Relaxed structures: P-6m2 NbN(10-10) on P63/mmc Er(10-10)

7 cells of NbN(10-10) on 3 of Er(10-10), with [2-423] along [1-21-3]; the film is strained by +1.9% and −2.3% in the plane and +0.0% along its normal. The learned potential PET-MAD placed the film on the substrate, for up to three pairs of terminations. DFT then relaxed up to 6 Å on each side of the interface, with the rest of the substrate held and the rest of the film rigid, and the same atoms of each slab alone.

The interface (24 Er, 35 N and 35 Nb atoms), relaxed in r2SCAN+rVV10:
94
Lattice="3.5685 5.5164 0 -7.1369 5.5164 0 0 0 38.4" pbc="T T F"
Er -1.796 4.136 7.643
Er 1.773 4.136 7.643
Er -1.796 9.652 7.643
Er -0.012 1.374 8.784
Er -3.58 6.891 8.784
Er -0.012 6.89 8.784
Er -3.574 4.136 10.759
Er -0.006 4.136 10.759
Er -3.574 9.652 10.759
Er -5.357 6.893 11.861
Er -1.789 6.893 11.861
Er 1.78 6.893 11.861
Er -1.782 4.128 14.041
Er 1.772 4.141 14.053
Er -1.794 9.654 14.084
Er 0.013 1.375 14.784
Er -3.571 6.888 14.796
Er -0.031 6.901 14.781
Er -3.466 4.082 17.281
Er -3.689 9.739 17.283
Er -0.004 4.137 17.403
Er -1.801 1.4 17.507
Er -5.311 6.774 17.566
Er -1.833 7.023 17.585
N 0.733 2.99 19.408
N -0.808 5.389 19.388
N -3.368 3.787 19.528
N -3.846 10.114 19.522
N -1.822 1.432 19.642
N -4.879 6.174 19.618
N -2.342 7.73 19.6
Nb -1.32 3.413 20.246
Nb 0.206 1.04 20.291
Nb -5.392 4.191 20.256
Nb 1.241 4.97 20.251
Nb -2.861 5.753 20.288
Nb -0.279 7.346 20.289
Nb -4.357 8.145 20.288
N -0.542 2.23 21.983
N 1.997 3.795 21.974
N -2.075 4.589 21.973
N -6.161 5.373 21.989
N 0.464 6.153 21.983
N -3.607 6.951 22.001
N -1.055 8.526 21.988
Nb -2.587 2.616 22.83
Nb -0.039 4.192 22.823
Nb -4.119 4.98 22.834
Nb 2.509 5.768 22.831
Nb -1.568 6.556 22.835
Nb -5.647 7.344 22.836
Nb -3.096 8.921 22.834
N -1.822 1.434 24.539
N 0.727 3.01 24.539
N -3.351 3.798 24.539
N -0.803 5.374 24.539
N -4.881 6.162 24.539
N -2.332 7.739 24.539
N -3.861 10.103 24.539
Nb 0.214 1.039 25.387
Nb -1.315 3.403 25.387
Nb -5.394 4.191 25.387
Nb 1.234 4.979 25.387
Nb -2.845 5.768 25.387
Nb -0.296 7.344 25.387
Nb -4.374 8.132 25.387
N -0.55 2.222 27.096
N 1.999 3.798 27.096
N -2.079 4.586 27.096
N -6.157 5.374 27.096
N 0.47 6.162 27.096
N -3.608 6.95 27.096
N -1.06 8.527 27.096
Nb -2.588 2.615 27.95
Nb -0.039 4.191 27.95
Nb -4.117 4.979 27.95
Nb 2.51 5.767 27.95
Nb -1.568 6.555 27.95
Nb -5.646 7.343 27.95
Nb -3.098 8.919 27.95
N -1.822 1.433 29.644
N 0.727 3.009 29.644
N -3.351 3.797 29.644
N -0.802 5.374 29.644
N -4.88 6.162 29.644
N -2.332 7.738 29.644
N -3.861 10.102 29.644
Nb 0.218 1.041 30.475
Nb -1.312 3.406 30.475
Nb -5.39 4.194 30.475
Nb 1.237 4.982 30.475
Nb -2.841 5.77 30.475
Nb -0.292 7.346 30.475
Nb -4.37 8.134 30.475

The strained slab of P-6m2 NbN(10-10) alone (35 N and 35 Nb atoms), relaxed in r2SCAN+rVV10:
70
Lattice="3.5685 5.5164 0 -7.1369 5.5164 0 0 0 24" pbc="T T F"
N -1.825 1.438 6.593
N 0.724 3.014 6.593
N -3.354 3.802 6.593
N -0.806 5.378 6.593
N -4.884 6.166 6.593
N -2.335 7.742 6.593
N -3.864 10.107 6.593
Nb 0.214 1.044 7.189
Nb -1.316 3.408 7.188
Nb -5.394 4.196 7.188
Nb 1.234 4.984 7.188
Nb -2.845 5.772 7.189
Nb -0.296 7.349 7.188
Nb -4.374 8.137 7.188
N -0.551 2.226 8.949
N 1.998 3.802 8.949
N -2.08 4.59 8.949
N -6.158 5.378 8.949
N 0.469 6.166 8.949
N -3.609 6.954 8.949
N -1.06 8.531 8.949
Nb -2.59 2.62 9.789
Nb -0.041 4.196 9.789
Nb -4.119 4.984 9.789
Nb 2.508 5.772 9.789
Nb -1.57 6.56 9.789
Nb -5.648 7.348 9.789
Nb -3.099 8.925 9.789
N -1.824 1.439 11.504
N 0.725 3.015 11.504
N -3.353 3.803 11.504
N -0.804 5.379 11.504
N -4.882 6.167 11.504
N -2.333 7.743 11.504
N -3.863 10.107 11.504
Nb 0.213 1.044 12.351
Nb -1.317 3.408 12.351
Nb -5.395 4.196 12.351
Nb 1.232 4.984 12.351
Nb -2.846 5.772 12.351
Nb -0.297 7.348 12.351
Nb -4.375 8.136 12.351
N -0.551 2.227 14.06
N 1.998 3.803 14.06
N -2.081 4.591 14.06
N -6.159 5.379 14.06
N 0.468 6.167 14.06
N -3.61 6.955 14.06
N -1.061 8.531 14.06
Nb -2.589 2.62 14.915
Nb -0.04 4.196 14.915
Nb -4.119 4.984 14.915
Nb 2.509 5.772 14.915
Nb -1.57 6.56 14.915
Nb -5.648 7.348 14.915
Nb -3.099 8.924 14.915
N -1.823 1.438 16.608
N 0.726 3.014 16.608
N -3.353 3.802 16.608
N -0.804 5.378 16.608
N -4.882 6.166 16.608
N -2.333 7.742 16.608
N -3.862 10.107 16.608
Nb 0.216 1.046 17.439
Nb -1.313 3.41 17.439
Nb -5.392 4.198 17.439
Nb 1.236 4.986 17.439
Nb -2.843 5.774 17.439
Nb -0.294 7.35 17.439
Nb -4.372 8.139 17.439
